Relaxed structures: Sr2AsCl

In Sr2AsCl, a fraction x of the Cl atoms was replaced by I. Every composition used one cell of 12 atoms with 3 of these sites, and the atoms and the lattice relaxed.

Sr2AsCl (R-3m), relaxed in r2SCAN+SOC (our DFT code):
{"group": "R-3m", "cell": {"a": 4.512, "c": 21.289}, "sites": [["As", "3a", 0, 0, 0], ["Cl", "3b", 0, 0, 0.5], ["Sr", "6c", 0, 0, 0.2588]]}

Sr2AsCl (R-3m), relaxed in TM (VASP):
{"group": "R-3m", "cell": {"a": 4.489, "c": 20.947}, "sites": [["As", "3a", 0, 0, 0], ["Cl", "3b", 0, 0, 0.5], ["Sr", "6c", 0, 0, 0.2576]]}

Sr6As3ICl2 (C2/m), relaxed in PBEsol (our DFT code):
{"group": "C2/m", "cell": {"a": 7.789, "b": 13.485, "c": 7.716, "beta": 109.67}, "sites": [["As", "2a", 0, 0, 0], ["As", "4g", 0, 0.3359, 0], ["Cl", "4h", 0, 0.1676, 0.5], ["I", "2d", 0, 0.5, 0.5], ["Sr", "4i", 0.2476, 0.5, 0.216], ["Sr", "8j", 0.2342, 0.1714, 0.2164]]}

Sr6As3ICl2 (C2/m), relaxed in r2SCAN+SOC (our DFT code):
{"group": "C2/m", "cell": {"a": 7.886, "b": 13.656, "c": 7.835, "beta": 109.59}, "sites": [["As", "2a", 0, 0, 0], ["As", "4g", 0, 0.3354, 0], ["Cl", "4h", 0, 0.1675, 0.5], ["I", "2d", 0, 0.5, 0.5], ["Sr", "4i", 0.2459, 0.5, 0.2129], ["Sr", "8j", 0.2336, 0.1711, 0.2142]]}

Sr6As3ICl2 (C2/m), relaxed in TM (VASP):
{"group": "C2/m", "cell": {"a": 7.835, "b": 13.564, "c": 7.733, "beta": 109.74}, "sites": [["As", "2a", 0, 0, 0], ["As", "4g", 0, 0.3361, 0], ["Cl", "4h", 0, 0.1675, 0.5], ["I", "2d", 0, 0.5, 0.5], ["Sr", "4i", 0.2482, 0.5, 0.2167], ["Sr", "8j", 0.2341, 0.1715, 0.2167]]}

Sr6As3I2Cl (C2/m), relaxed in PBEsol (our DFT code):
{"group": "C2/m", "cell": {"a": 7.844, "b": 13.581, "c": 7.945, "beta": 109.17}, "sites": [["As", "2b", 0, 0.5, 0], ["As", "4g", 0, 0.1686, 0], ["Cl", "2c", 0, 0, 0.5], ["I", "4h", 0, 0.3334, 0.5], ["Sr", "4i", 0.2277, 0, 0.2087], ["Sr", "8j", 0.2396, 0.3373, 0.2073]]}

Sr2AsI (R-3m), relaxed in r2SCAN+SOC (our DFT code):
{"group": "R-3m", "cell": {"a": 4.614, "c": 23.548}, "sites": [["As", "3a", 0, 0, 0], ["I", "3b", 0, 0, 0.5], ["Sr", "6c", 0, 0, 0.2673]]}

Sr2AsI (R-3m), relaxed in TM (VASP):
{"group": "R-3m", "cell": {"a": 4.578, "c": 23.266}, "sites": [["As", "3a", 0, 0, 0], ["I", "3b", 0, 0, 0.5], ["Sr", "6c", 0, 0, 0.2665]]}
